Relaxed structures from a DFT study of an O vacancy near the interface of Al2O3 on 4H-SiC(0001)

They can include metastable forms and reference structures, such as a clean host or a free molecule. Learned potentials proposed many of the starting structures, and made any amorphous part.

A periodic cell (Al100C150H8O161Si150, charge +1, net moment 1 μB), relaxed in HSE06:
569
Lattice="10.6706 11.0892 0 -11.5242 11.0892 0 0.2194 0.2714 24.2736" pbc="T T T"
C -3.367 11.872 0.122
C 7.744 11.883 0.142
C -0.79 3.096 0.242
C -3.803 3.739 0.209
C 4.285 4.455 0.193
C -4.654 6.659 0.194
C -7.719 7.533 0.227
C 0.413 8.204 0.2
C -5.552 9.63 0.151
C 5.586 9.626 0.184
C -1.219 14.146 0.244
C -4.209 14.838 0.211
C 3.842 15.523 0.189
C -5.036 17.75 0.224
C 0.019 0.137 0.301
C 3.428 7.513 0.277
C -2.453 8.905 0.25
C -8.496 10.513 0.297
C 2.579 10.468 0.272
C -0.389 11.166 0.292
C -6.359 12.622 0.335
C 4.738 12.602 0.323
C 0.002 19.286 0.302
C -2.828 20.011 0.257
C 2.215 2.356 0.38
C 1.274 5.239 0.362
C -1.66 5.979 0.422
C 1.78 13.414 0.361
C 0.835 16.311 0.372
C -2.071 17.069 0.436
Si -6.392 6.199 0.744
Si -2.504 2.52 0.802
Si 4.739 6.2 0.782
Si -4.239 8.4 0.771
Si 6.897 8.409 0.793
Si -5.064 11.35 0.803
Si 6.056 11.355 0.81
Si -2.937 13.592 0.803
Si 0.452 1.864 0.902
Si -3.394 5.451 0.881
Si 1.691 7.017 0.86
Si -7.203 9.215 0.9
Si 3.918 9.207 0.905
Si -10.234 9.935 0.861
Si 0.861 9.889 0.883
Si -2.116 10.669 0.862
Si 8.992 10.694 0.895
Si 0.026 12.909 0.891
Si -5.921 14.368 0.857
Si 5.171 14.354 0.856
Si -3.8 16.54 0.914
Si 1.264 18.089 0.892
Si 2.628 4.07 1.01
Si -1.207 7.698 0.986
Si -8.041 12.183 1.017
Si 3.055 12.152 0.985
Si 2.194 15.13 0.996
Si -1.627 18.786 1.029
Si -0.409 4.749 1.061
Si -0.838 15.817 1.065
C -2.508 2.524 2.732
C -6.385 6.231 2.689
C 4.733 6.23 2.714
C -4.213 8.438 2.698
C 6.904 8.44 2.716
C -5.07 11.381 2.723
C 6.033 11.385 2.731
C -2.938 13.604 2.729
C 0.486 1.82 2.794
C -3.383 5.474 2.773
C 1.742 6.97 2.77
C -1.23 7.707 2.84
C -7.222 9.202 2.773
C 3.884 9.205 2.779
C -10.197 9.946 2.763
C 0.904 9.921 2.775
C -2.089 10.663 2.756
C 9.007 10.667 2.782
C 3.036 12.143 2.828
C 0.056 12.886 2.78
C -5.926 14.364 2.759
C 5.165 14.356 2.755
C 2.177 15.111 2.842
C -3.799 16.56 2.796
C 1.314 18.05 2.785
C 2.611 4.036 2.855
C -0.39 4.75 2.89
C -8.059 12.161 2.851
C -0.82 15.824 2.89
C -1.657 18.794 2.869
Si -1.235 1.309 3.402
Si -2.115 4.24 3.429
Si -5.094 5 3.377
Si 3.04 5.767 3.42
Si -2.954 7.205 3.397
Si -5.928 7.947 3.353
Si 5.181 7.951 3.362
Si -8.927 8.697 3.404
Si 2.18 8.691 3.411
Si -0.808 9.438 3.417
Si -3.796 10.156 3.374
Si 7.305 10.163 3.39
Si -6.766 10.909 3.415
Si 4.337 10.91 3.416
Si 1.322 11.641 3.42
Si -9.778 11.659 3.428
Si -1.666 12.385 3.395
Si -4.645 13.112 3.37
Si 6.457 13.116 3.37
Si -7.618 13.889 3.447
Si 3.475 13.875 3.433
Si -2.54 15.318 3.439
Si -5.513 16.088 3.398
Si 2.61 16.844 3.417
Si -3.376 18.293 3.422
Si -1.232 20.536 3.426
Si 0.902 3.523 3.471
Si 0.051 6.484 3.461
Si 0.474 14.594 3.462
Si -0.377 17.562 3.47
C -1.231 1.304 5.3
C 0.908 3.515 5.343
C -2.098 4.247 5.316
C -5.085 4.998 5.278
C 3.041 5.747 5.313
C 0.053 6.475 5.336
C -2.947 7.211 5.291
C -5.928 7.947 5.264
C 5.175 7.95 5.272
C -8.918 8.688 5.298
C 2.185 8.687 5.304
C -0.804 9.438 5.304
C -3.795 10.159 5.275
C 7.304 10.16 5.288
C -6.777 10.905 5.301
C 4.323 10.906 5.302
C -9.77 11.647 5.314
C 1.328 11.641 5.306
C -1.661 12.387 5.294
C -4.65 13.116 5.277
C 6.451 13.118 5.277
C -7.627 13.872 5.327
C 3.469 13.865 5.315
C 0.479 14.594 5.335
C -2.525 15.33 5.322
C -5.508 16.086 5.293
C 2.612 16.828 5.307
C -0.375 17.557 5.34
C -3.373 18.298 5.309
C -1.227 20.528 5.311
Si 0.476 1.787 5.941
Si 2.617 4.017 5.945
Si -0.384 4.746 5.946
Si -3.376 5.488 5.918
Si -6.352 6.23 5.919
Si 4.748 6.233 5.928
Si 1.76 6.967 5.948
Si -1.238 7.711 5.926
Si -4.227 8.44 5.913
Si 6.873 8.442 5.925
Si -7.205 9.178 5.918
Si 3.895 9.179 5.923
Si 0.905 9.916 5.931
Si -2.092 10.662 5.917
Si 9.008 10.666 5.921
Si -5.07 11.39 5.914
Si 6.029 11.393 5.917
Si -8.059 12.139 5.928
Si 3.038 12.135 5.924
Si 0.048 12.868 5.936
Si -2.951 13.607 5.928
Si 8.148 13.613 5.927
Si -5.915 14.36 5.925
Si 5.182 14.36 5.914
Si 2.189 15.098 5.936
Si -0.81 15.827 5.946
Si -3.801 16.574 5.929
Si 1.333 18.053 5.942
Si -1.662 18.799 5.93
Si 0.479 21.009 5.934
C 0.483 1.78 7.824
C 2.618 4.008 7.83
C -0.38 4.74 7.828
C -3.362 5.491 7.8
C 4.75 6.228 7.818
C 1.76 6.954 7.832
C -1.234 7.71 7.804
C -4.228 8.44 7.802
C 6.872 8.44 7.812
C -7.209 9.178 7.814
C 3.892 9.178 7.82
C 0.91 9.906 7.815
C -2.092 10.662 7.803
C 9.009 10.663 7.807
C -5.079 11.387 7.801
C 6.022 11.388 7.803
C -8.057 12.137 7.812
C 3.04 12.135 7.807
C 0.055 12.865 7.818
C -2.953 13.608 7.815
C 8.148 13.61 7.816
C -5.91 14.361 7.811
C 5.188 14.361 7.802
C 2.191 15.093 7.819
C -0.806 15.825 7.825
C -3.788 16.578 7.809
C 4.322 17.317 7.808
C 1.334 18.041 7.825
C -1.658 18.799 7.806
C 0.485 20.997 7.817
Si -0.812 3.006 8.436
Si -1.659 5.99 8.443
Si -4.638 6.713 8.448
Si -2.523 8.934 8.435
Si 8.579 8.935 8.438
Si -0.374 11.132 8.433
Si -3.385 11.88 8.44
Si 7.716 11.882 8.441
Si -6.346 12.631 8.427
Si 4.752 12.632 8.421
Si -9.329 13.369 8.449
Si 1.767 13.366 8.443
Si -1.241 14.09 8.432
Si -7.194 15.589 8.444
Si 3.904 15.588 8.431
Si -2.083 17.078 8.442
Si 3.04 18.542 8.449
Si 0.05 19.269 8.447
Si -0.799 22.225 8.434
Si 1.329 5.228 8.464
Si 3.466 7.454 8.457
Si 0.473 8.182 8.452
Si -5.503 9.663 8.457
Si 5.599 9.666 8.462
Si -8.485 10.417 8.452
Si 2.612 10.416 8.452
Si -4.209 14.869 8.455
Si 6.89 14.871 8.45
Si 0.905 16.314 8.454
Si -5.063 17.803 8.459
C -0.822 2.988 10.315
C -1.64 6.004 10.316
C -4.632 6.706 10.332
C 0.483 8.168 10.348
C -2.528 8.939 10.313
C 8.578 8.939 10.316
C -0.368 11.116 10.317
C -3.408 11.872 10.339
C 7.697 11.871 10.34
C -6.346 12.642 10.302
C 4.755 12.642 10.293
C -1.253 14.072 10.31
C -7.19 15.58 10.339
C 3.908 15.578 10.324
C -2.064 17.091 10.312
C -5.055 17.796 10.345
C 3.031 18.534 10.347
C 0.061 19.252 10.341
C -0.792 22.207 10.316
C 1.329 5.206 10.372
C 3.458 7.447 10.354
C -5.515 9.654 10.365
C 5.591 9.656 10.37
C -8.486 10.428 10.361
C 2.613 10.427 10.359
C -9.322 13.372 10.36
C 1.775 13.369 10.352
C -4.198 14.889 10.369
C 6.905 14.89 10.366
C 0.905 16.293 10.358
Si 0.478 1.763 10.897
Si 2.631 4.005 10.948
Si -0.411 4.727 10.945
Si 4.766 6.224 10.945
Si -2.099 10.655 10.901
Si 9.005 10.655 10.903
Si 0.05 12.851 10.895
Si -2.968 13.594 10.895
Si 8.136 13.594 10.896
Si -5.894 14.357 10.919
Si 5.207 14.358 10.904
Si 2.207 15.091 10.933
Si -0.832 15.81 10.93
Si 4.34 17.309 10.934
Si -1.662 18.81 10.95
Si 0.482 20.97 10.948
Si -3.313 5.548 11.03
Si 1.753 6.923 10.965
Si -1.242 7.726 10.956
Si -4.225 8.421 10.994
Si 6.883 8.423 11.002
Si -7.223 9.165 10.955
Si 3.881 9.169 10.955
Si 0.91 9.885 10.956
Si -5.123 11.38 10.979
Si 5.981 11.385 10.979
Si -8.033 12.158 10.962
Si 3.067 12.158 10.954
Si -3.734 16.632 11.029
Si 1.33 18.007 10.956
H 0.504 1.71 12.372
H 4.735 6.197 12.436
H 0.079 12.802 12.369
H 4.308 17.281 12.425
O -0.532 4.653 12.528
O -2.024 10.728 12.537
O 9.101 10.721 12.542
O -0.943 15.732 12.51
O 2.797 4.012 12.632
O 1.837 6.874 12.628
O -1.356 7.897 12.611
O -4.194 8.288 12.593
O 6.94 8.29 12.602
O -7.365 9.256 12.617
O 3.765 9.262 12.609
O 0.899 9.692 12.604
O -5.355 11.418 12.611
O 5.757 11.439 12.615
O -7.889 12.249 12.647
O 3.22 12.252 12.637
O -3.09 13.545 12.562
O 8.031 13.523 12.561
O -5.892 14.279 12.596
O 5.213 14.282 12.575
O 2.375 15.101 12.611
O 1.422 17.958 12.62
O -1.766 18.982 12.607
O 0.461 20.763 12.595
O -3.117 5.723 12.656
O -3.517 16.79 12.659
Al -2.999 7.409 13.546
Al -6.857 10.835 13.475
Al 4.243 10.833 13.469
Al -7.464 14.003 13.549
Al 3.641 14.004 13.524
Al -3.385 18.496 13.543
Al -2.162 15.154 13.633
Al 1.615 19.563 13.645
Al -1.714 4.052 13.673
Al 2.018 8.468 13.668
Al -0.957 9.418 13.684
Al 6.494 13.43 13.736
Al -1.346 20.521 13.658
Al -1.963 12.109 13.753
Al 9.157 12.108 13.756
Al -4.608 13.454 13.764
Al 2.561 5.394 13.937
Al 2.134 16.482 13.914
O -0.74 2.581 14.141
O -1.194 13.676 14.122
O -0.653 11.082 14.432
O 10.476 11.087 14.444
O -3.339 3.746 14.578
O -2.416 8.884 14.617
O -8.378 10.097 14.639
O 2.731 10.1 14.612
O -3.571 12.105 14.602
O 7.552 12.097 14.6
O 4.746 13.059 14.627
O -3.769 14.851 14.607
O -2.769 19.967 14.642
O 3.941 4.373 14.738
O 2.871 7.051 14.728
O -6.379 13.039 14.65
O 3.528 15.467 14.703
O 2.433 18.144 14.731
O 0.48 8.769 14.768
O 0.07 19.867 14.763
Al -10.023 10.971 14.929
Al 1.066 10.967 14.861
O 1.569 12.677 14.902
O 0.854 15.587 14.927
O 1.283 4.499 14.967
O -9.496 12.673 14.971
Al 0.279 13.83 15.049
O -1.739 16.291 15.005
Al 0.732 2.744 15.07
O -1.316 5.164 15.08
O -3.448 6.785 15.244
O -5.983 10.5 15.168
O 5.126 10.536 15.19
O -3.87 17.898 15.229
Al -3.126 5.1 15.722
Al -3.503 16.23 15.715
Al -4.411 11.172 15.783
Al 6.713 11.193 15.798
Al -0.276 16.518 15.944
Al 0.158 5.443 15.985
Al -7.285 9.567 16.076
Al 3.807 9.606 16.087
Al -2.952 8.351 16.22
Al -6.79 12.395 16.244
Al 4.352 12.403 16.211
Al -3.383 19.452 16.213
Al -7.087 15.436 16.426
Al 4.046 15.407 16.38
Al 2.84 7.131 16.483
Al 2.405 18.187 16.489
Al -0.053 19.659 16.541
O -0.111 2.346 16.644
O 0.968 6.862 16.61
Al 0.36 8.585 16.594
O 0.562 10.596 16.621
O -0.596 13.419 16.622
O 0.512 17.945 16.605
O -10.522 10.581 16.702
O -6.582 7.973 16.796
O 4.537 7.987 16.801
O -5.306 15.445 16.781
O 5.816 15.427 16.76
O -8.803 8.813 16.914
O 2.31 8.846 16.872
O -3.751 9.987 16.896
O 7.392 9.996 16.89
O -5.13 12.445 16.906
O 6.001 12.465 16.908
O -7.593 11.025 17.126
O 3.449 11.115 17.061
O -7.494 13.803 17.133
O 3.627 13.797 17.099
O -1.402 8.436 17.155
O 2.846 16.546 17.226
O -2.235 5.006 17.344
O 3.244 5.501 17.277
O -2.518 16.22 17.3
O -1.804 19.431 17.263
Al -0.223 11.963 17.52
Al 0.293 0.949 17.627
O -0.004 15.683 17.55
O 0.342 4.676 17.651
O -3.844 7.418 17.712
Al -4.678 14.019 17.684
Al 6.446 14.026 17.732
Al -1.462 14.634 17.738
O -4.199 18.534 17.683
Al -1.038 3.519 17.759
Al 1.885 10.387 17.873
Al -9.174 10.294 17.957
O -2.994 13.744 18.079
Al 5.648 7.746 18.17
Al -5.5 7.771 18.186
O 8.131 13.687 18.163
Al 1.53 16.012 18.34
Al -2.686 17.721 18.275
Al 1.873 5.137 18.434
Al -2.54 6.404 18.378
O 1.369 12.121 18.377
O 9.675 11.149 18.502
O -1.485 11.236 18.521
O -9.619 12.041 18.464
Al 2.877 13.05 18.518
O 0.562 9.014 18.649
Al -8.257 13.177 18.593
Al -3.981 10.311 18.681
Al 7.108 10.251 18.682
O 0.239 20.178 18.81
O 5.535 9.438 18.872
O -5.587 9.472 18.875
Al -1.222 8.978 18.98
Al -1.611 20.454 18.989
O -0.361 2.473 19.172
O 2.352 3.508 19.212
O 2.001 14.489 19.194
O -0.908 13.732 19.263
O -1.345 7.168 19.419
O 2.678 9.978 19.366
Al 8.754 12.481 19.438
Al -2.376 12.555 19.391
O 5.697 14.537 19.372
O -5.321 14.563 19.36
O -5.912 6.523 19.527
O 5.361 6.458 19.495
Al -6.88 10.483 19.54
O 6.984 11.827 19.54
O -4.166 11.914 19.537
O 4.2 12.219 19.494
O -6.937 12.291 19.505
O -1.374 18.171 19.497
O 8.188 9.189 19.568
O -2.921 9.294 19.612
O 1.687 6.412 19.7
Al 4.304 10.41 19.688
O -3.381 16.744 19.654
O 1.249 17.146 19.655
O -3.125 5.531 19.792
Al 1.784 8.394 19.854
Al -5.012 16.239 19.884
Al 0.538 18.778 19.918
Al -4.786 5.135 19.974
Al 0.606 13.828 20.104
Al 1.016 2.794 20.188
Al -5.572 13.157 20.449
Al 5.504 13.112 20.472
O 3.4 8.128 20.606
O 2.354 19.257 20.61
O -1.354 20.761 20.833
Al -2.173 17.274 20.859
Al -1.762 6.283 20.95
O -0.907 9.647 20.978
Al 3.71 18.162 21.009
Al 4.448 6.894 21.061
O 1.102 12.384 21.056
O -9.896 12.464 21.106
O 0.638 4.166 21.199
O -1.916 12.2 21.196
O 9.291 12.16 21.154
O -6.752 10.232 21.305
O 0.313 15.139 21.254
Al 1.466 5.805 21.437
Al -2.633 9.185 21.421
Al 8.555 9.162 21.398
O 4.53 10.303 21.448
O 1.373 9.036 21.541
Al -0.379 11.305 21.504
Al 1.189 16.731 21.49
O 3.432 5.483 21.61
O 4.025 13.63 21.618
O -7.035 13.697 21.621
O 3.009 16.581 21.641
O -0.025 18.217 21.604
Al -0.565 22.268 21.588
O -0.142 6.83 21.732
O -2.936 7.405 21.707
O -4.983 16.256 21.735
O -3.135 18.452 21.741
O -4.747 5.097 21.808
O -5.548 7.884 21.809
O 5.791 7.874 21.824
O -4.282 13.436 21.782
O 6.837 13.388 21.77
O -3.922 10.356 21.937
O -1.889 4.691 22.002
Al -8.277 9.44 22.03
O 7.325 10.328 21.977
O -2.208 15.79 21.973
O 0.695 20.903 21.957
Al 3.034 9.317 22.054
Al 2.57 12.524 22.137
Al -8.43 12.596 22.159
Al -5.471 9.611 22.443
Al -3.278 12.006 22.382
Al 7.974 12.004 22.386
Al -3.468 3.935 22.511
Al -4.364 6.786 22.528
Al -0.043 8.512 22.519
Al 5.785 9.596 22.493
Al -3.847 15.043 22.521
Al -7.563 15.195 22.641
Al 3.605 15.15 22.627
Al -4.596 17.878 22.573
Al -0.355 19.67 22.705
Al -0.293 4.218 22.75
Al -0.658 15.192 22.756
O 2.758 10.952 23.043
O -7.72 8.118 23.086
O 3.583 8.05 23.133
O -1.784 9.146 23.123
O -8.154 11.089 23.11
O -2.096 20.238 23.127
O 0.031 0.63 23.194
O 2.647 2.861 23.202
O 1.206 5.274 23.223
O -0.066 11.438 23.154
O 2.205 13.913 23.181
O 0.72 16.356 23.236
H -6.172 12.895 23.517
H 4.945 12.86 23.503
H -1.377 6.299 23.609
H -1.806 17.381 23.62
